Relaxed crystal structures

RbGdCdSe3 (Cmcm), relaxed in r2SCAN+rVV10:
{"group": "Cmcm", "cell": {"a": 4.268, "b": 15.063, "c": 11.124}, "sites": [["Rb", "4c", 0, 0.2549, 0.25], ["Gd", "4a", 0, 0, 0], ["Cd", "4c", 0, 0.5405, 0.25], ["Se", "4c", 0, 0.9335, 0.25], ["Se", "8f", 0, 0.3726, 0.5489]]}

Rb2CrSe2 (Immm), relaxed in r2SCAN+rVV10:
{"group": "Immm", "cell": {"a": 10.056, "b": 7.817, "c": 3.819}, "sites": [["Cr", "2a", 0, 0, 0], ["Se", "4h", 0, 0.2178, 0.5], ["Rb", "4f", 0.1848, 0.5, 0]]}

Rb2CrS2 (Immm), relaxed in r2SCAN+rVV10:
{"group": "Immm", "cell": {"a": 9.819, "b": 7.497, "c": 3.648}, "sites": [["Cr", "2a", 0, 0, 0], ["S", "4h", 0, 0.2146, 0.5], ["Rb", "4f", 0.1823, 0.5, 0]]}

RbNaCrSe2 (P21/m), relaxed in r2SCAN+rVV10:
{"group": "P2_1/m", "cell": {"a": 7.531, "b": 3.75, "c": 9.364, "beta": 98.77}, "sites": [["Cr", "2e", 0.192, 0.75, 0.2046], ["Se", "2e", 0.4272, 0.25, 0.2172], ["Se", "2e", -0.0312, 0.25, 0.225], ["Na", "2e", 0.6939, 0.75, 0.0875], ["Rb", "2e", 0.7383, 0.75, 0.4474]]}

Rb5Li5CdMn4Se10 (Cm), relaxed in r2SCAN+rVV10:
{"group": "Im", "cell": {"a": 21.224, "b": 4.234, "c": 13.996, "beta": 89.97}, "sites": [["Mn", "2a", 0.997, 0, 0.25], ["Li", "2a", 0.096, 0.5, 0.248], ["Mn", "2a", 0.1943, 0, 0.2488], ["Mn", "2a", 0.3, 0.5, 0.2519], ["Li", "2a", 0.3978, 0, 0.2519], ["Mn", "2a", 0.4952, 0.5, 0.2468], ["Li", "2a", 0.596, 0, 0.2471], ["Cd", "2a", 0.6985, 0.5, 0.2516], ["Li", "2a", 0.8023, 0, 0.2545], ["Li", "2a", 0.8955, 0.5, 0.2487], ["Se", "2a", -0.0008, 0.5, 0.3519], ["Se", "2a", 0.0982, 0, 0.1484], ["Se", "2a", 0.1998, 0.5, 0.3511], ["Se", "2a", 0.2949, 0, 0.1499], ["Se", "2a", 0.3969, 0.5, 0.3514], ["Se", "2a", 0.4942, 0, 0.146], ["Se", "2a", 0.5908, 0.5, 0.3531], ["Se", "2a", 0.6967, 0, 0.1373], ["Se", "2a", 0.7985, 0.5, 0.3594], ["Se", "2a", 0.9012, 0, 0.1479], ["Rb", "2a", 0.0953, 0, 0.5016], ["Rb", "2a", 0.3034, 0, 0.5101], ["Rb", "2a", 0.4961, 0, 0.5035], ["Rb", "2a", 0.6949, 0, 0.4923], ["Rb", "2a", 0.8965, 0, 0.4923]]}

Rb3Li3CdCoMnSe6 (C2/m), relaxed in r2SCAN+rVV10:
{"group": "I2/m", "cell": {"a": 25.33, "b": 4.211, "c": 14.631, "beta": 106.75}, "sites": [["Co", "4i", 0.2937, 0.5, 0.2505], ["Li", "4i", 0.3726, 0, 0.2524], ["Mn", "4i", 0.4541, 0.5, 0.2487], ["Li", "4i", 0.5388, 0, 0.2478], ["Cd", "4i", 0.6258, 0.5, 0.254], ["Li", "4i", 0.7118, 0, 0.2538], ["Se", "4i", 0.2714, 0, 0.1558], ["Se", "4i", 0.3877, 0.5, 0.3502], ["Se", "4i", 0.437, 0, 0.1481], ["Se", "4i", 0.5522, 0.5, 0.3551], ["Se", "4i", 0.6049, 0, 0.1397], ["Se", "4i", 0.7278, 0.5, 0.3604], ["Rb", "2c", 0, 0, 0.5], ["Rb", "2b", 0.5, 0, 0.5], ["Rb", "4i", 0.1689, 0, 0.5046], ["Rb", "4i", 0.3352, 0, 0.5055]]}

Rb7Li5Cd3Mn2Fe2Se14 (Cm), relaxed in r2SCAN+rVV10:
{"group": "Im", "cell": {"a": 29.426, "b": 4.174, "c": 14.051, "beta": 89.64}, "sites": [["Fe", "2a", 0.002, 0, 0.255], ["Mn", "2a", 0.1304, 0, 0.2548], ["Mn", "2a", 0.2137, 0.5, 0.2581], ["Fe", "2a", 0.3459, 0.5, 0.2598], ["Li", "2a", 0.4222, 0, 0.252], ["Li", "2a", 0.4895, 0.5, 0.2485], ["Cd", "2a", 0.5634, 0, 0.2501], ["Li", "2a", 0.6368, 0.5, 0.2579], ["Cd", "2a", 0.7097, 0, 0.2563], ["Li", "2a", 0.782, 0.5, 0.2609], ["Cd", "2a", 0.8548, 0, 0.2594], ["Li", "2a", 0.9265, 0.5, 0.2625], ["Se", "2a", 0.0001, 0.5, 0.3475], ["Se", "2a", 0.063, 0, 0.1508], ["Se", "2a", 0.1406, 0.5, 0.3567], ["Se", "2a", 0.2033, 0, 0.1558], ["Se", "2a", 0.282, 0.5, 0.3587], ["Se", "2a", 0.3473, 0, 0.1659], ["Se", "2a", 0.4151, 0.5, 0.3525], ["Se", "2a", 0.4914, 0, 0.1434], ["Se", "2a", 0.5634, 0.5, 0.3655], ["Se", "2a", 0.6387, 0, 0.1443], ["Se", "2a", 0.7093, 0.5, 0.3704], ["Se", "2a", 0.7838, 0, 0.1471], ["Se", "2a", 0.8538, 0.5, 0.3736], ["Se", "2a", 0.9323, 0, 0.158], ["Rb", "2a", 0.067, 0, 0.5047], ["Rb", "2a", 0.2112, 0, 0.5012], ["Rb", "2a", 0.3514, 0, 0.5007], ["Rb", "2a", 0.4925, 0, 0.5005], ["Rb", "2a", 0.634, 0, 0.5088], ["Rb", "2a", 0.7781, 0, 0.5164], ["Rb", "2a", 0.9244, 0, 0.5112]]}

Rb7Li5Cd3Mn2Fe2S14 (Cm), relaxed in r2SCAN+rVV10:
{"group": "Im", "cell": {"a": 28.309, "b": 4.009, "c": 13.569, "beta": 89.56}, "sites": [["Fe", "2a", 0.002, 0, 0.255], ["Mn", "2a", 0.128, 0, 0.2545], ["Mn", "2a", 0.2124, 0.5, 0.2562], ["Fe", "2a", 0.342, 0.5, 0.2578], ["Li", "2a", 0.4184, 0, 0.2513], ["Li", "2a", 0.485, 0.5, 0.2478], ["Cd", "2a", 0.5599, 0, 0.2493], ["Li", "2a", 0.6339, 0.5, 0.2578], ["Cd", "2a", 0.7075, 0, 0.254], ["Li", "2a", 0.7804, 0.5, 0.2602], ["Cd", "2a", 0.8539, 0, 0.2566], ["Li", "2a", 0.9263, 0.5, 0.2619], ["S", "2a", -0.0011, 0.5, 0.3438], ["S", "2a", 0.062, 0, 0.1531], ["S", "2a", 0.1396, 0.5, 0.3519], ["S", "2a", 0.2004, 0, 0.1585], ["S", "2a", 0.2792, 0.5, 0.3551], ["S", "2a", 0.3443, 0, 0.1678], ["S", "2a", 0.4108, 0.5, 0.3473], ["S", "2a", 0.4876, 0, 0.1468], ["S", "2a", 0.5608, 0.5, 0.3623], ["S", "2a", 0.6357, 0, 0.1469], ["S", "2a", 0.7073, 0.5, 0.3657], ["S", "2a", 0.7821, 0, 0.1491], ["S", "2a", 0.8525, 0.5, 0.3682], ["S", "2a", 0.9325, 0, 0.1617], ["Rb", "2a", 0.0649, 0, 0.5041], ["Rb", "2a", 0.2087, 0, 0.5005], ["Rb", "2a", 0.3485, 0, 0.4985], ["Rb", "2a", 0.4906, 0, 0.5004], ["Rb", "2a", 0.632, 0, 0.5076], ["Rb", "2a", 0.7758, 0, 0.5138], ["Rb", "2a", 0.9218, 0, 0.5107]]}

Rb2CrSe2 (Immm), relaxed in HSE06:
{"group": "Immm", "cell": {"a": 10.259, "b": 7.895, "c": 3.85}, "sites": [["Cr", "2a", 0, 0, 0], ["Se", "4h", 0, 0.2161, 0.5], ["Rb", "4f", 0.1833, 0.5, 0]]}

Rb7Li5Cd3Mn2Fe2Se14 (F222), relaxed in r2SCAN+rVV10:
{"group": "F222", "cell": {"a": 5.943, "b": 41.078, "c": 14.063}, "sites": [["Cd", "4a", 0, 0, 0], ["Cd", "8f", 0, 0.4249, 0], ["Mn", "8f", 0, 0.1515, 0], ["Fe", "8f", 0, 0.2818, 0], ["Li", "4b", 0, 0, 0.5], ["Li", "8f", 0, 0.0749, 0], ["Li", "8f", 0, 0.3536, 0], ["Se", "16k", 0.2518, 0.0373, 0.1104], ["Se", "16k", 0.2329, 0.113, 0.8952], ["Se", "16k", 0.2692, 0.1838, 0.1], ["Se", "8h", 0.25, 0.25, 0.9049], ["Rb", "4c", 0.25, 0.25, 0.25], ["Rb", "8i", 0.25, 0.1115, 0.25], ["Rb", "8i", 0.25, 0.5381, 0.25], ["Rb", "8i", 0.25, 0.6825, 0.25]]}

Rb7Li5Cd3Mn2Fe2Se14 (C2), relaxed in r2SCAN+rVV10:
{"group": "C2", "cell": {"a": 6.014, "b": 41.416, "c": 7.594, "beta": 113.11}, "sites": [["Fe", "2a", 0, 0, 0], ["Fe", "2a", 0, 0.0691, 0], ["Mn", "2a", 0, 0.6351, 0], ["Mn", "2a", 0, 0.7088, 0], ["Cd", "2a", 0, 0.2819, 0], ["Cd", "2a", 0, 0.8561, 0], ["Cd", "2a", 0, 0.4332, 0], ["Li", "2a", 0, 0.1398, 0], ["Li", "2a", 0, 0.2084, 0], ["Li", "2a", 0, 0.7819, 0], ["Li", "2a", 0, 0.3564, 0], ["Li", "2a", 0, 0.928, 0], ["Se", "4c", 0.3145, 0.0344, 0.1915], ["Se", "4c", 0.1379, 0.1023, 0.802], ["Se", "4c", 0.3678, 0.1726, 0.2057], ["Se", "4c", 0.1521, 0.2439, 0.7885], ["Se", "4c", 0.3605, 0.3188, 0.2209], ["Se", "4c", 0.1348, 0.3929, 0.7818], ["Se", "4c", 0.3835, 0.4667, 0.2114], ["Rb", "2b", 0, 0.603, 0.5], ["Rb", "2b", 0, 0.7453, 0.5], ["Rb", "2b", 0, 0.8927, 0.5], ["Rb", "2b", 0, 0.0348, 0.5], ["Rb", "2b", 0, 0.173, 0.5], ["Rb", "2b", 0, 0.3186, 0.5], ["Rb", "2b", 0, 0.4646, 0.5]]}
